Relaxed structures: Pnna BiTaO4(010) on R-3m Al4C3(0001)

2 cells of BiTaO4(010) on 6 of Al4C3(0001), with [100] along [10-10]; the film is strained by +2.4% and +0.7% in the plane and −0.5% along its normal. The learned potential PET-MAD placed the film on the substrate, for up to three pairs of terminations. DFT then relaxed up to 6 Å on each side of the interface, with the rest of the substrate held and the rest of the film rigid, and the same atoms of each slab alone.

The interface (72 Al, 16 Bi, 54 C, 64 O and 16 Ta atoms), relaxed in r2SCAN+rVV10:
222
Lattice="0 5.7685 0 -9.9913 0 0 0 0 60.48" pbc="T T F"
Al -6.662 1.918 6.765
Al -3.332 1.918 6.765
Al -0.002 1.918 6.765
Al -8.328 4.802 6.765
Al -4.997 4.802 6.765
Al -1.667 4.802 6.765
C -8.328 2.879 7.001
C -4.997 2.879 7.001
C -1.667 2.879 7.001
C -6.663 5.763 7.001
C -3.332 5.763 7.001
C -0.002 5.763 7.001
Al -8.324 2.881 8.943
Al -4.994 2.881 8.943
Al -1.663 2.881 8.943
Al -9.989 5.765 8.943
Al -6.659 5.765 8.943
Al -3.328 5.765 8.943
C -6.661 1.919 9.95
C -3.33 1.919 9.95
C 0 1.919 9.95
C -8.326 4.804 9.95
C -4.996 4.804 9.95
C -1.665 4.804 9.95
Al -8.325 0.957 10.931
Al -4.994 0.957 10.931
Al -1.664 0.957 10.931
Al -9.99 3.841 10.931
Al -6.66 3.841 10.931
Al -3.329 3.841 10.931
C -8.326 0.961 12.84
C -4.996 0.961 12.84
C -1.665 0.961 12.84
C -6.661 3.846 12.84
C -3.33 3.846 12.84
C 0 3.846 12.84
Al -6.661 1.923 13.178
Al -3.33 1.923 13.178
Al 0 1.923 13.178
Al -8.326 4.807 13.178
Al -4.996 4.807 13.178
Al -1.665 4.807 13.178
Al -8.326 0.961 14.996
Al -4.996 0.961 14.996
Al -1.665 0.961 14.996
Al -6.661 3.846 14.996
Al -3.33 3.846 14.996
Al 0 3.846 14.996
C -6.661 1.923 15.333
C -3.33 1.923 15.333
C 0 1.923 15.333
C -8.326 4.807 15.333
C -4.996 4.807 15.333
C -1.665 4.807 15.333
Al -6.661 1.923 17.245
Al -3.33 1.923 17.245
Al 0 1.923 17.245
Al -8.326 4.807 17.245
Al -4.996 4.807 17.245
Al -1.665 4.807 17.245
C -8.326 0.961 18.237
C -4.996 0.961 18.237
C -1.665 0.961 18.237
C -6.661 3.846 18.237
C -3.33 3.846 18.237
C 0 3.846 18.237
Al -6.661 0 19.228
Al -3.33 0 19.228
Al 0 0 19.228
Al -8.326 2.884 19.228
Al -4.996 2.884 19.228
Al -1.665 2.884 19.228
C -6.661 0 21.14
C -3.33 0 21.14
C 0 0 21.14
C -8.326 2.884 21.14
C -4.996 2.884 21.14
C -1.665 2.884 21.14
Al -8.326 0.961 21.477
Al -4.996 0.961 21.477
Al -1.665 0.961 21.477
Al -6.661 3.846 21.477
Al -3.33 3.846 21.477
Al 0 3.846 21.477
Al -6.661 0 23.296
Al -3.33 0 23.296
Al 0 0 23.296
Al -8.326 2.884 23.296
Al -4.996 2.884 23.296
Al -1.665 2.884 23.296
C -8.326 0.961 23.633
C -4.996 0.961 23.633
C -1.665 0.961 23.633
C -6.661 3.846 23.633
C -3.33 3.846 23.633
C 0 3.846 23.633
Al -6.601 3.807 25.54
Al -3.402 3.83 25.528
Al -9.989 3.925 25.521
Al -5.02 0.909 25.563
Al -8.295 0.966 25.57
Al -1.664 0.985 25.556
C -8.286 2.899 26.485
C -1.677 2.901 26.46
C -3.374 5.741 26.53
C -9.988 0.02 26.601
C -5.004 2.877 26.559
C -6.631 5.745 26.58
Al -1.84 4.712 27.448
Al -3.388 1.896 27.532
Al -9.95 2.143 27.45
Al -8.152 4.687 27.505
Al -6.628 1.93 27.659
Al -4.994 4.812 27.697
Al -0.024 0.044 28.865
C -9.98 1.899 29.336
C -1.583 4.758 29.346
C -3.311 1.927 29.409
C -8.408 4.772 29.401
C -6.668 1.971 29.579
Al -1.653 2.836 29.628
C -4.99 4.849 29.667
Al -6.859 0.082 29.981
Al -3.069 0.089 29.954
Al -8.381 2.819 30.041
Al -4.931 2.8 30.073
Bi -9.655 5.212 31.427
O -2.8 0.043 31.828
O -4.565 2.955 31.931
O -8.966 3.106 31.868
O -7.454 5.762 31.908
Bi -4.924 5.161 31.967
O -0.759 1.22 33.191
O -1.129 4.12 33.191
O -5.796 1.148 33.632
Ta -9.722 2.696 33.7
O -6.245 4.054 33.685
Ta -2.186 5.614 33.73
Ta -4.72 2.622 33.877
Ta -7.341 5.587 33.929
O -3.667 4.466 34.205
O -8.306 1.575 34.35
O -3.192 1.561 34.291
O -8.849 4.527 34.321
O -0.49 2.872 35.564
O -1.485 5.742 35.587
O -5.286 2.805 35.777
O -6.667 5.694 35.791
Bi -7.062 1.969 36.733
Bi -2.066 1.969 36.733
Bi -9.879 4.849 36.727
Bi -4.884 4.849 36.727
O -5.544 1.001 37.876
O -0.548 1.001 37.876
O -6.404 3.889 37.874
O -1.408 3.889 37.874
O -8.445 2.578 39.018
O -3.45 2.578 39.018
O -8.493 5.464 39.024
O -3.498 5.464 39.024
Ta -9.717 1.321 39.652
Ta -4.721 1.321 39.652
Ta -7.219 4.207 39.656
Ta -2.223 4.207 39.656
O -5.974 2.597 40.283
O -0.979 2.597 40.283
O -5.97 5.481 40.294
O -0.974 5.481 40.294
O -8.91 1.001 41.436
O -3.915 1.001 41.436
O -8.034 3.879 41.433
O -3.038 3.879 41.433
Bi -7.38 1.958 42.576
Bi -2.385 1.958 42.576
Bi -9.561 4.841 42.575
Bi -4.565 4.841 42.575
O -8.039 0.04 43.719
O -3.044 0.04 43.719
O -8.904 2.918 43.72
O -3.908 2.918 43.72
O -5.992 1.339 44.867
O -0.996 1.339 44.867
O -5.956 4.225 44.864
O -0.96 4.225 44.864
Ta -9.72 2.601 45.499
Ta -4.724 2.601 45.499
Ta -7.222 5.486 45.499
Ta -2.227 5.486 45.499
O -8.46 1.335 46.134
O -3.465 1.335 46.134
O -8.484 4.218 46.129
O -3.488 4.218 46.129
O -6.413 0.038 47.28
O -1.417 0.038 47.28
O -5.535 2.929 47.28
O -0.539 2.929 47.28
Bi -7.062 1.969 48.425
Bi -2.066 1.969 48.425
Bi -9.879 4.849 48.418
Bi -4.884 4.849 48.418
O -5.489 1.026 49.502
O -0.493 1.026 49.502
O -6.39 3.889 49.607
O -1.395 3.889 49.607
O -8.503 2.672 50.67
O -3.507 2.672 50.67
O -8.506 5.502 50.666
O -3.511 5.502 50.666
Ta -9.607 1.285 51.292
Ta -4.612 1.285 51.292
Ta -7.219 4.288 51.381
Ta -2.223 4.288 51.381
O -6.053 2.499 51.922
O -1.057 2.499 51.922
O -5.991 5.573 51.912
O -0.996 5.573 51.912
O -8.785 1.151 53.036
O -3.789 1.151 53.036
O -7.837 3.864 53.166
O -2.842 3.864 53.166
Bi -7.067 2.026 53.719
Bi -2.071 2.026 53.719

The strained slab of Pnna BiTaO4(010) alone (16 Bi, 64 O and 16 Ta atoms), relaxed in r2SCAN+rVV10:
96
Lattice="0 5.7685 0 -9.9913 0 0 0 0 35.84" pbc="T T F"
Bi -9.912 4.932 6.863
Bi -4.916 4.932 6.863
O -9.131 3.037 7.326
O -4.135 3.037 7.326
O -8.113 5.721 7.456
O -3.117 5.721 7.456
O -5.85 1.164 8.526
O -0.854 1.164 8.526
O -5.938 4.287 8.609
O -0.943 4.287 8.608
Ta -9.722 2.552 9.088
Ta -4.727 2.552 9.088
Ta -7.344 5.558 9.223
Ta -2.348 5.558 9.223
O -8.37 1.392 9.812
O -3.374 1.392 9.812
O -8.475 4.197 9.816
O -3.48 4.197 9.816
O -5.552 2.92 10.876
O -0.557 2.92 10.876
O -6.455 0.035 10.999
O -1.459 0.035 10.999
Bi -7.057 1.978 12.082
Bi -2.062 1.978 12.082
Bi -9.875 4.858 12.076
Bi -4.879 4.858 12.076
O -5.539 1.01 13.225
O -0.544 1.01 13.225
O -6.399 3.898 13.223
O -1.404 3.898 13.223
O -8.441 2.587 14.367
O -3.445 2.587 14.367
O -8.489 5.473 14.373
O -3.493 5.473 14.373
Ta -9.712 1.33 15.001
Ta -4.716 1.33 15.001
Ta -7.214 4.215 15.005
Ta -2.219 4.215 15.005
O -5.97 2.606 15.632
O -0.974 2.606 15.632
O -5.965 5.49 15.643
O -0.97 5.49 15.643
O -8.906 1.01 16.785
O -3.91 1.01 16.785
O -8.029 3.888 16.782
O -3.034 3.888 16.782
Bi -7.375 1.967 17.925
Bi -2.38 1.967 17.925
Bi -9.556 4.85 17.924
Bi -4.56 4.85 17.924
O -8.035 0.049 19.068
O -3.039 0.049 19.068
O -8.899 2.927 19.069
O -3.903 2.927 19.069
O -5.987 1.348 20.216
O -0.991 1.348 20.216
O -5.951 4.234 20.213
O -0.956 4.234 20.213
Ta -9.715 2.61 20.848
Ta -4.719 2.61 20.848
Ta -7.218 5.495 20.848
Ta -2.222 5.495 20.848
O -8.456 1.344 21.483
O -3.46 1.344 21.483
O -8.479 4.227 21.478
O -3.483 4.227 21.478
O -6.408 0.047 22.629
O -1.413 0.047 22.629
O -5.53 2.938 22.629
O -0.535 2.938 22.629
Bi -7.057 1.978 23.774
Bi -2.062 1.978 23.774
Bi -9.875 4.858 23.767
Bi -4.879 4.858 23.767
O -5.484 1.035 24.851
O -0.488 1.035 24.851
O -6.386 3.898 24.956
O -1.39 3.898 24.956
O -8.498 2.681 26.019
O -3.502 2.681 26.019
O -8.502 5.511 26.015
O -3.506 5.511 26.015
Ta -9.602 1.294 26.641
Ta -4.607 1.294 26.641
Ta -7.214 4.297 26.731
Ta -2.219 4.297 26.731
O -6.048 2.508 27.272
O -1.052 2.508 27.272
O -5.987 5.582 27.261
O -0.991 5.582 27.261
O -8.78 1.159 28.385
O -3.784 1.159 28.385
O -7.833 3.873 28.515
O -2.837 3.873 28.515
Bi -7.062 2.035 29.068
Bi -2.066 2.035 29.068
